Relaxed structures from a DFT study of Sb on Ge's site at the 90° Shockley partial in Ge (Fd-3m)

They can include metastable forms and reference structures, such as a clean host or a free molecule. Learned potentials proposed many of the starting structures, and made any amorphous part.

The defect in the dipole's cell (Ge575Sb, net moment 1 μB), relaxed in r2SCAN:
576
Lattice="19.6782 -19.7375 0.0104 21.9969 19.7375 -0.0297 0 0 16.0607" pbc="T T T"
Ge 20.507 -16.856 0.012
Ge 22.788 -16.018 0.013
Ge 15.737 -13.567 0.009
Ge 22.697 -13.56 0.01
Ge 18.055 -12.739 0.012
Ge 24.975 -12.693 0.009
Ge 11.008 -10.302 0.014
Ge 18.022 -10.273 0.01
Ge 24.949 -10.251 0.007
Ge 20.343 -9.453 0.01
Ge 20.371 -6.992 0.013
Ge 27.27 -6.995 0.002
Ge 15.732 -6.163 0.004
Ge 22.694 -6.168 0.01
Ge 29.582 -6.212 0.026
Ge 8.614 -6.146 0.008
Ge 15.834 -3.693 0.006
Ge 22.792 -3.709 0.015
Ge 3.833 -2.877 0.018
Ge 18.206 -2.883 0.008
Ge 25.116 -2.881 0.016
Ge 18.515 -0.43 0.016
Ge 25.376 -0.431 0.007
Ge 1.135 0.415 0.026
Ge 20.847 0.416 0.002
Ge 27.721 0.408 -0.004
Ge 28.168 2.845 -0.002
Ge 35.526 2.814 -0.005
Ge 7.673 2.917 -0.004
Ge 21.147 2.868 0.008
Ge 14.357 3.016 0.02
Ge 30.606 3.565 0.03
Ge 23.492 3.704 0.009
Ge 37.828 3.705 -0.011
Ge 16.66 3.76 0.008
Ge 30.646 6.074 0.008
Ge 16.722 6.196 0.008
Ge 23.608 6.165 0.004
Ge 32.996 6.927 -0.016
Ge 19.027 7.004 0.002
Ge 25.95 6.978 0.006
Ge 25.983 9.446 -0.002
Ge 12.163 9.455 -0.013
Ge 19.05 9.452 0
Ge 14.465 10.246 0.021
Ge 21.353 10.281 -0.007
Ge 28.317 10.258 0.007
Ge 21.319 12.738 -0.013
Ge 28.292 12.737 -0.007
Ge 16.728 13.503 -0.02
Ge 23.623 13.565 -0.014
Ge 23.528 16.025 -0.017
Ge 18.905 16.832 -0.02
Ge 29.624 -3.77 0.051
Ge 31.929 -3 0.129
Ge 3.5 -0.413 0.079
Ge 7.951 0.448 0.072
Ge 14.443 12.676 0.051
Ge 13.921 0.638 0.279
Ge 32.466 -0.65 0.631
Ge 11.602 0.648 1.309
Ge 34.781 -0.632 1.702
Ge 11.042 3.001 1.845
Ge 12.199 -6.085 1.944
Ge 12.235 -3.58 1.877
Ge 8.717 7.067 1.94
Ge 17.05 -16.854 2.015
Ge 19.343 -16.014 2.021
Ge 19.237 -13.558 2.017
Ge 26.126 -13.527 2.001
Ge 14.505 -12.798 2.015
Ge 21.539 -12.732 2.015
Ge 14.502 -10.302 2.009
Ge 21.504 -10.275 2.014
Ge 28.379 -10.249 1.985
Ge 16.841 -9.467 2.02
Ge 30.695 -9.503 2.006
Ge 9.84 -9.439 2.023
Ge 23.807 -9.44 2.016
Ge 30.691 -7.086 2.016
Ge 16.874 -6.988 2.025
Ge 23.833 -6.989 2.016
Ge 9.846 -6.929 2.011
Ge 19.218 -6.174 2.023
Ge 26.143 -6.172 2.01
Ge 5.038 -3.688 2.031
Ge 19.321 -3.708 2.03
Ge 26.23 -3.719 2.017
Ge 35.228 -3.017 1.996
Ge 21.665 -2.877 2.023
Ge 28.539 -2.908 2.047
Ge 7.359 -2.827 2.043
Ge 14.679 -2.82 1.992
Ge 21.909 -0.419 2.032
Ge 28.767 -0.443 2.002
Ge 17.488 0.418 2.047
Ge 24.254 0.422 2.005
Ge 39.386 0.421 1.98
Ge 4.266 2.886 2.014
Ge 17.717 2.875 2.02
Ge 24.636 2.869 2.014
Ge 34.172 3.527 1.99
Ge 20.037 3.703 2.018
Ge 27.026 3.675 2.021
Ge 6.51 3.768 1.981
Ge 13.272 3.895 2.001
Ge 34.16 6.049 1.988
Ge 27.118 6.149 2.015
Ge 20.146 6.161 2.01
Ge 13.3 6.3 2.013
Ge 29.489 6.917 2.033
Ge 15.611 7.028 2.016
Ge 22.465 6.995 2.01
Ge 29.509 9.423 2.012
Ge 15.617 9.454 2.024
Ge 22.501 9.457 2.004
Ge 17.908 10.277 2.007
Ge 24.822 10.282 2.003
Ge 17.871 12.72 2.002
Ge 24.798 12.748 1.998
Ge 20.158 13.553 1.997
Ge 27.119 13.58 2
Ge 20.06 16.003 1.986
Ge 22.337 16.847 1.988
Ge 22.03 19.309 1.998
Ge 32.978 -6.288 2.092
Ge 32.966 -3.865 2.14
Ge 15.175 -0.388 2.089
Ge 4.673 0.435 2.087
Ge 31.708 2.756 2.101
Ge 7.087 -0.355 2.197
Ge 31.079 0.35 2.367
Ge 11.74 -0.358 3.612
Ge 35.776 0.35 3.797
Ge 11.132 -2.767 3.912
Ge 38.188 -0.439 3.92
Ge 9.887 3.854 3.865
Ge 9.874 6.277 3.924
Ge 20.516 -16.851 4.028
Ge 22.794 -16.009 4.031
Ge 15.729 -13.585 4.017
Ge 22.693 -13.559 4.024
Ge 18.05 -12.752 4.022
Ge 24.98 -12.728 4.019
Ge 11.007 -10.307 4.025
Ge 18.023 -10.285 4.022
Ge 24.941 -10.285 4.018
Ge 20.345 -9.462 4.022
Ge 27.233 -9.467 4.001
Ge 13.335 -9.433 4.008
Ge 20.377 -7 4.023
Ge 27.236 -7.04 4.014
Ge 13.351 -6.928 3.987
Ge 29.545 -6.308 4.013
Ge 22.696 -6.167 4.023
Ge 8.685 -6.056 4.03
Ge 15.713 -6.135 4.03
Ge 29.571 -3.902 4.025
Ge 36.341 -3.773 4.03
Ge 15.785 -3.653 4.041
Ge 22.798 -3.71 4.023
Ge 8.673 -3.535 4.024
Ge 3.806 -2.887 4.029
Ge 18.178 -2.867 4.04
Ge 25.119 -2.883 4.02
Ge 3.482 -0.423 4.036
Ge 25.337 -0.425 4.009
Ge 1.157 0.425 4.008
Ge 27.654 0.381 3.985
Ge 28.156 2.815 4.046
Ge 35.491 2.82 3.968
Ge 14.292 2.904 3.985
Ge 21.153 2.872 4.028
Ge 7.622 3.016 4.016
Ge 16.605 3.704 4.022
Ge 23.5 3.707 4.021
Ge 37.812 3.683 3.983
Ge 16.701 6.156 4.02
Ge 23.616 6.174 4.016
Ge 32.998 6.921 4.006
Ge 19.009 6.98 4.016
Ge 25.958 6.997 4.015
Ge 12.162 7.067 4.018
Ge 19.04 9.432 4.01
Ge 12.157 9.485 4.024
Ge 25.999 9.472 4.01
Ge 14.471 10.238 4.036
Ge 21.342 10.269 4.012
Ge 28.341 10.296 4.01
Ge 21.311 12.726 4.005
Ge 28.341 12.793 4.002
Ge 16.724 13.521 4.017
Ge 23.612 13.555 4.003
Ge 23.51 16.011 3.995
Ge 18.908 16.846 3.989
Ge 18.474 -0.413 4.109
Ge 14.033 0.442 4.069
Ge 20.834 0.419 4.067
Ge 30.605 3.57 4.137
Ge 30.643 6.076 4.074
Ge 14.456 12.66 4.064
Ge 31.803 -3.011 4.156
Ge 8.052 0.628 4.301
Ge 31.241 -0.655 4.671
Ge 10.36 0.64 5.345
Ge 28.936 -0.642 5.769
Ge 34.916 -0.45 5.919
Ge 39.355 0.409 5.933
Ge 10.921 2.981 5.873
Ge 17.021 -16.865 6.026
Ge 19.324 -16.029 6.033
Ge 19.226 -13.569 6.033
Ge 26.125 -13.51 6.041
Ge 14.555 -12.743 6.024
Ge 21.531 -12.743 6.033
Ge 14.529 -10.265 6.013
Ge 21.495 -10.285 6.033
Ge 28.387 -10.259 6.003
Ge 23.798 -9.458 6.026
Ge 30.687 -9.463 6.037
Ge 9.838 -9.445 6.034
Ge 16.862 -9.449 6.027
Ge 16.892 -6.98 6.026
Ge 23.819 -7.009 6.03
Ge 30.684 -7.042 6.043
Ge 9.845 -6.94 6.034
Ge 19.234 -6.169 6.03
Ge 26.125 -6.203 6.022
Ge 12.193 -6.094 6.011
Ge 26.188 -3.765 6.028
Ge 5.02 -3.71 6.026
Ge 19.342 -3.707 6.032
Ge 12.221 -3.591 5.988
Ge 28.493 -3.021 6.01
Ge 21.689 -2.874 6.033
Ge 35.176 -2.921 6.012
Ge 7.321 -2.823 6.019
Ge 21.977 -0.421 6.05
Ge 24.313 0.424 6.038
Ge 4.272 2.9 6.028
Ge 17.699 2.87 6.037
Ge 24.631 2.877 6.032
Ge 13.232 3.739 6.002
Ge 20.029 3.699 6.031
Ge 27.004 3.691 6.029
Ge 34.317 3.662 6.014
Ge 6.521 3.793 6.044
Ge 34.233 6.139 6.008
Ge 13.269 6.184 6.009
Ge 20.14 6.16 6.026
Ge 27.108 6.161 6.025
Ge 8.734 7.046 5.959
Ge 15.577 6.979 6.027
Ge 22.463 6.988 6.023
Ge 29.463 6.966 6.045
Ge 15.602 9.416 6.035
Ge 22.499 9.45 6.019
Ge 29.498 9.453 6.025
Ge 17.899 10.244 6.017
Ge 24.819 10.275 6.017
Ge 17.876 12.686 6.008
Ge 24.791 12.739 6.01
Ge 20.154 13.555 6.009
Ge 27.11 13.562 6.009
Ge 20.067 16.013 6
Ge 22.346 16.852 6.002
Ge 22.043 19.319 5.977
Ge 32.985 -6.274 6.073
Ge 32.961 -3.852 6.114
Ge 14.63 -2.818 6.074
Ge 6.806 -0.385 6.129
Ge 4.505 0.433 6.067
Ge 17.303 0.427 6.113
Ge 31.993 2.796 6.119
Ge 14.882 -0.349 6.214
Ge 32.633 0.381 6.362
Ge 10.229 -0.39 7.624
Ge 10.853 -2.803 7.919
Ge 27.957 0.346 7.868
Ge 36.044 0.377 7.91
Ge 9.889 3.841 7.915
Ge 20.507 -16.855 8.043
Ge 22.787 -16.017 8.043
Ge 15.738 -13.565 8.039
Ge 22.697 -13.559 8.041
Ge 18.057 -12.737 8.042
Ge 24.976 -12.693 8.039
Ge 11.01 -10.297 8.043
Ge 18.025 -10.27 8.041
Ge 24.95 -10.25 8.037
Ge 13.348 -9.455 8.023
Ge 20.347 -9.45 8.04
Ge 27.252 -9.433 8.012
Ge 13.379 -6.967 8.002
Ge 20.378 -6.987 8.043
Ge 27.273 -6.994 8.028
Ge 15.734 -6.161 8.035
Ge 22.703 -6.162 8.04
Ge 29.582 -6.197 8.048
Ge 8.614 -6.145 8.039
Ge 36.337 -3.8 7.99
Ge 8.53 -3.668 8.029
Ge 15.835 -3.691 8.038
Ge 22.81 -3.7 8.044
Ge 3.833 -2.877 8.049
Ge 18.207 -2.88 8.04
Ge 25.143 -2.874 8.034
Ge 18.519 -0.427 8.05
Ge 25.526 -0.429 7.978
Ge 38.349 -0.437 7.976
Ge 20.856 0.417 8.037
Ge 28.211 2.817 7.99
Ge 35.531 2.816 8.021
Ge 7.673 2.917 8.027
Ge 21.149 2.87 8.039
Ge 30.623 3.594 8.049
Ge 23.496 3.703 8.039
Ge 37.831 3.705 8.018
Ge 16.656 3.763 8.04
Ge 30.652 6.094 8.033
Ge 16.72 6.198 8.039
Ge 23.608 6.165 8.034
Ge 9.866 6.263 7.968
Ge 33.002 6.936 8.013
Ge 12.165 7.034 8.011
Ge 19.024 7.007 8.033
Ge 25.949 6.981 8.033
Ge 25.982 9.449 8.028
Ge 12.162 9.454 8.016
Ge 19.049 9.454 8.031
Ge 14.468 10.235 8.041
Ge 21.351 10.284 8.024
Ge 28.317 10.26 8.037
Ge 21.318 12.74 8.018
Ge 28.292 12.739 8.024
Ge 16.728 13.502 8.005
Ge 23.621 13.568 8.019
Ge 23.527 16.027 8.014
Ge 18.906 16.833 8.003
Ge 29.62 -3.752 8.054
Ge 3.499 -0.413 8.11
Ge 1.134 0.416 8.057
Ge 7.95 0.449 8.103
Ge 14.354 3.015 8.052
Ge 14.448 12.661 8.06
Ge 31.934 -3.001 8.155
Ge 13.914 0.639 8.312
Ge 32.505 -0.652 8.619
Ge 11.598 0.649 9.342
Ge 34.79 -0.641 9.733
Ge 12.234 -3.579 9.908
Ge 11.039 3.002 9.876
Ge 17.049 -16.855 10.046
Ge 19.238 -13.557 10.047
Ge 26.126 -13.526 10.031
Ge 14.51 -12.793 10.045
Ge 21.541 -12.73 10.046
Ge 14.506 -10.297 10.04
Ge 21.507 -10.273 10.044
Ge 28.379 -10.248 10.016
Ge 30.693 -9.5 10.034
Ge 23.811 -9.436 10.046
Ge 30.69 -7.082 10.038
Ge 23.841 -6.984 10.046
Ge 9.846 -6.928 10.042
Ge 26.153 -6.165 10.039
Ge 12.2 -6.085 9.974
Ge 26.25 -3.71 10.042
Ge 35.243 -3.026 10.018
Ge 21.682 -2.874 10.049
Ge 14.678 -2.819 10.022
Ge 21.973 -0.419 10.037
Ge 28.844 -0.444 9.999
Ge 24.352 0.409 9.992
Ge 39.377 0.419 10.006
Ge 4.266 2.886 10.045
Ge 24.657 2.864 10.033
Ge 34.187 3.539 10.018
Ge 20.037 3.705 10.047
Ge 27.048 3.661 10.016
Ge 6.51 3.769 10.012
Ge 13.269 3.896 10.032
Ge 27.127 6.139 10.027
Ge 34.166 6.058 10.017
Ge 20.145 6.162 10.04
Ge 13.299 6.301 10.044
Ge 15.609 7.031 10.047
Ge 22.464 6.996 10.039
Ge 8.717 7.068 9.971
Ge 29.51 9.426 10.041
Ge 22.5 9.458 10.035
Ge 17.906 10.279 10.037
Ge 24.822 10.282 10.033
Ge 17.869 12.722 10.03
Ge 24.797 12.749 10.029
Ge 20.156 13.555 10.026
Ge 27.118 13.58 10.031
Ge 20.057 16.005 10.014
Ge 22.334 16.848 10.018
Ge 22.023 19.31 10.026
Ge 19.343 -16.014 10.052
Ge 16.845 -9.463 10.051
Ge 9.841 -9.438 10.053
Ge 16.879 -6.983 10.055
Ge 32.99 -6.323 10.101
Ge 19.224 -6.17 10.053
Ge 33 -3.914 10.129
Ge 5.036 -3.688 10.063
Ge 19.331 -3.702 10.058
Ge 28.567 -2.905 10.072
Ge 7.358 -2.827 10.074
Ge 15.172 -0.387 10.118
Ge 4.672 0.435 10.118
Ge 17.485 0.421 10.076
Ge 31.729 2.784 10.113
Ge 17.716 2.878 10.05
Ge 29.494 6.921 10.062
Ge 15.615 9.457 10.053
Ge 7.086 -0.355 10.228
Ge 31.158 0.373 10.334
Ge 11.738 -0.359 11.643
Ge 35.771 0.349 11.833
Ge 11.131 -2.767 11.943
Ge 27.676 0.42 11.947
Ge 9.886 3.855 11.896
Ge 15.73 -13.586 12.048
Ge 24.981 -12.725 12.049
Ge 24.945 -10.28 12.049
Ge 27.237 -9.458 12.033
Ge 13.337 -9.431 12.038
Ge 27.244 -7.028 12.046
Ge 13.352 -6.926 12.017
Ge 29.558 -6.299 12.044
Ge 29.614 -3.887 12.044
Ge 25.133 -2.882 12.044
Ge 25.365 -0.427 12.045
Ge 38.185 -0.438 11.954
Ge 1.152 0.425 12.038
Ge 35.488 2.82 12.002
Ge 14.292 2.905 12.015
Ge 7.621 3.016 12.047
Ge 23.509 3.701 12.039
Ge 37.811 3.682 12.015
Ge 23.62 6.168 12.04
Ge 9.873 6.278 11.955
Ge 33.002 6.921 12.037
Ge 19.009 6.982 12.046
Ge 25.966 6.982 12.036
Ge 12.161 7.069 12.048
Ge 19.039 9.433 12.04
Ge 26.002 9.462 12.035
Ge 21.341 10.27 12.042
Ge 28.342 10.292 12.041
Ge 21.308 12.727 12.035
Ge 28.34 12.79 12.034
Ge 16.725 13.52 12.048
Ge 23.61 13.554 12.034
Ge 23.506 16.011 12.026
Ge 18.909 16.847 12.02
Ge 20.516 -16.85 12.059
Ge 22.794 -16.008 12.062
Ge 22.694 -13.557 12.055
Ge 18.05 -12.751 12.052
Ge 11.008 -10.306 12.056
Ge 18.025 -10.284 12.052
Ge 20.347 -9.46 12.052
Ge 20.381 -6.998 12.054
Ge 22.702 -6.165 12.053
Ge 8.684 -6.058 12.06
Ge 15.715 -6.133 12.059
Ge 36.343 -3.776 12.062
Ge 15.788 -3.651 12.069
Ge 22.807 -3.707 12.053
Ge 8.672 -3.536 12.054
Ge 31.884 -3.071 12.146
Ge 3.803 -2.887 12.059
Ge 18.183 -2.866 12.065
Ge 3.478 -0.423 12.066
Ge 18.492 -0.412 12.122
Ge 14.032 0.443 12.098
Ge 20.863 0.416 12.072
Ge 28.161 2.845 12.065
Ge 21.161 2.87 12.05
Ge 16.604 3.708 12.053
Ge 30.648 6.077 12.103
Ge 16.699 6.161 12.052
Ge 12.157 9.488 12.053
Ge 14.471 10.238 12.069
Ge 14.457 12.658 12.096
Ge 30.614 3.57 12.158
Ge 8.052 0.628 12.332
Ge 31.491 -0.696 12.534
Ge 10.36 0.64 13.376
Sb 29.114 -0.516 13.929
Ge 10.922 2.981 13.904
Ge 14.527 -10.268 14.043
Ge 28.388 -10.257 14.034
Ge 12.193 -6.094 14.041
Ge 12.222 -3.591 14.017
Ge 7.32 -2.824 14.05
Ge 34.938 -0.451 13.971
Ge 39.353 0.408 13.967
Ge 13.232 3.74 14.032
Ge 34.306 3.653 14.048
Ge 34.23 6.132 14.04
Ge 13.269 6.185 14.039
Ge 8.734 7.048 13.99
Ge 22.467 6.984 14.05
Ge 22.5 9.446 14.046
Ge 17.899 10.244 14.049
Ge 24.822 10.267 14.045
Ge 17.874 12.687 14.042
Ge 24.791 12.734 14.038
Ge 20.152 13.555 14.04
Ge 27.11 13.56 14.039
Ge 20.064 16.013 14.033
Ge 22.344 16.852 14.034
Ge 22.042 19.319 14.009
Ge 17.02 -16.866 14.058
Ge 19.323 -16.029 14.064
Ge 19.227 -13.568 14.064
Ge 26.125 -13.51 14.071
Ge 14.553 -12.747 14.055
Ge 21.532 -12.741 14.064
Ge 21.497 -10.283 14.063
Ge 16.861 -9.451 14.057
Ge 23.801 -9.453 14.056
Ge 30.689 -9.463 14.068
Ge 9.839 -9.447 14.066
Ge 16.891 -6.981 14.055
Ge 23.824 -7.003 14.062
Ge 30.687 -7.042 14.077
Ge 9.845 -6.941 14.064
Ge 32.99 -6.279 14.114
Ge 19.233 -6.17 14.059
Ge 26.132 -6.19 14.056
Ge 5.019 -3.711 14.056
Ge 19.341 -3.709 14.059
Ge 26.188 -3.745 14.065
Ge 28.522 -3.066 14.051
Ge 21.687 -2.875 14.06
Ge 35.19 -2.921 14.051
Ge 14.633 -2.817 14.102
Ge 21.971 -0.422 14.07
Ge 4.504 0.432 14.096
Ge 17.315 0.426 14.133
Ge 24.299 0.428 14.061
Ge 31.979 2.778 14.15
Ge 4.272 2.9 14.058
Ge 17.703 2.87 14.063
Ge 24.627 2.879 14.06
Ge 20.034 3.696 14.056
Ge 26.999 3.69 14.062
Ge 6.521 3.793 14.075
Ge 20.143 6.158 14.053
Ge 27.109 6.159 14.056
Ge 15.576 6.984 14.061
Ge 29.466 6.957 14.079
Ge 15.599 9.423 14.073
Ge 29.499 9.447 14.057
Ge 32.979 -3.861 14.157
Ge 6.806 -0.386 14.159
Ge 14.89 -0.349 14.238
Ge 32.654 0.372 14.406
Ge 10.229 -0.391 15.653
Ge 10.853 -2.804 15.948
Ge 9.89 3.841 15.945
Ge 27.25 -9.435 16.042
Ge 13.378 -6.97 16.032
Ge 36.334 -3.8 16.035
Ge 38.357 -0.438 16.017
Ge 36.058 0.38 15.954
Ge 9.867 6.263 15.998
Ge 12.166 7.034 16.041
Ge 13.345 -9.459 16.053
Ge 8.531 -3.669 16.059
